Relaxed structures from a DFT study of gaseous AlCl2(Me-amd); name: dichloro(N,N'-dimethylacetamidinato)aluminium

They can include metastable forms and fragments. An ion may have rearranged or come apart. Learned potentials proposed many of the starting structures.

The neutral form of AlCl2(Me-amd) (1 Al, 4 C, 2 Cl, 9 H and 2 N atoms, singlet), relaxed in ωB97X-D3(BJ):
18
pbc="F F F"
Al -0.074 2.035 -0.158
Cl -1.087 3.016 -1.724
Cl 0.857 3.306 1.241
C 2.058 -0.031 -1.346
N 0.901 0.479 -0.645
C 0.015 -0.265 0.011
C 0.052 -1.756 0.146
N -0.93 0.501 0.555
C -2.036 -0.011 1.33
H 1.779 -0.711 -2.17
H 2.604 0.814 -1.786
H 2.752 -0.561 -0.672
H 0.194 -2.023 1.205
H -0.91 -2.183 -0.175
H 0.86 -2.202 -0.444
H -1.697 -0.585 2.209
H -2.7 -0.658 0.729
H -2.637 0.833 1.694

The anion of AlCl2(Me-amd) (1 Al, 4 C, 2 Cl, 9 H and 2 N atoms, charge -1, doublet), relaxed in ωB97X-D3(BJ):
18
pbc="F F F"
Al -0.243 1.795 -0.574
Cl -1.962 2.622 -1.622
Cl 1.105 3.479 -0.326
C -1.138 0.475 2.114
N -0.529 0.668 0.839
C -0.065 -0.423 0.067
C 0.741 -1.519 0.721
N 0.405 0.174 -1.132
C 0.637 -0.622 -2.297
H -0.451 0.04 2.871
H -1.478 1.445 2.514
H -2.028 -0.192 2.068
H 0.964 -2.326 0.005
H 1.712 -1.125 1.101
H 0.201 -1.967 1.571
H -0.263 -1.188 -2.624
H 1.451 -1.366 -2.16
H 0.941 0.027 -3.136

The neutral form of AlCl(Me-amd) (1 Al, 4 C, 1 Cl, 9 H and 2 N atoms, doublet), relaxed in ωB97X-D3(BJ):
17
pbc="F F F"
Al -1.523 -0.004 1.688
Cl -1.279 -1.593 3.103
C -1.626 -1.344 -1.241
N -1.152 -0.574 -0.116
C -0.012 0.109 -0.099
C 0.949 0.181 -1.249
N 0.168 0.696 1.08
C 1.315 1.5 1.432
H -2.554 -1.857 -0.952
H -0.902 -2.117 -1.55
H -1.854 -0.712 -2.118
H 0.415 0.164 -2.208
H 1.57 1.085 -1.195
H 1.615 -0.696 -1.216
H 2.261 0.941 1.329
H 1.224 1.801 2.485
H 1.387 2.421 0.828

The cation of AlCl(Me-amd) (1 Al, 4 C, 1 Cl, 9 H and 2 N atoms, charge +1, singlet), relaxed in ωB97X-D3(BJ):
17
pbc="F F F"
Al -0.278 2.062 -0.161
Cl -0.559 4.061 -0.331
C -1.815 0.024 1.691
N -0.881 0.576 0.717
C 0.028 -0.135 0.027
C 0.221 -1.607 0.123
N 0.725 0.672 -0.794
C 1.784 0.231 -1.693
H -1.284 -0.398 2.557
H -2.451 -0.751 1.238
H -2.464 0.833 2.05
H 1.28 -1.871 0.003
H -0.341 -2.084 -0.698
H -0.156 -2.001 1.075
H 2.12 1.089 -2.289
H 1.422 -0.546 -2.383
H 2.649 -0.155 -1.131

The anion of AlCl(Me-amd) (1 Al, 4 C, 1 Cl, 9 H and 2 N atoms, charge -1, singlet), relaxed in ωB97X-D3(BJ):
17
pbc="F F F"
Al 0.257 0.327 -2.385
Cl -0.314 -1.975 -1.917
C 2.395 -0.319 -0.034
N 1.27 0.402 -0.57
C 0.096 0.425 0.045
C -0.148 -0.179 1.403
N -0.866 0.904 -0.73
C -2.257 0.777 -0.383
H 2.193 -1.403 0.08
H 2.735 0.073 0.945
H 3.241 -0.22 -0.734
H -0.387 -1.245 1.243
H 0.743 -0.115 2.044
H -0.998 0.295 1.913
H -2.862 1.22 -1.192
H -2.521 1.311 0.551
H -2.577 -0.278 -0.279
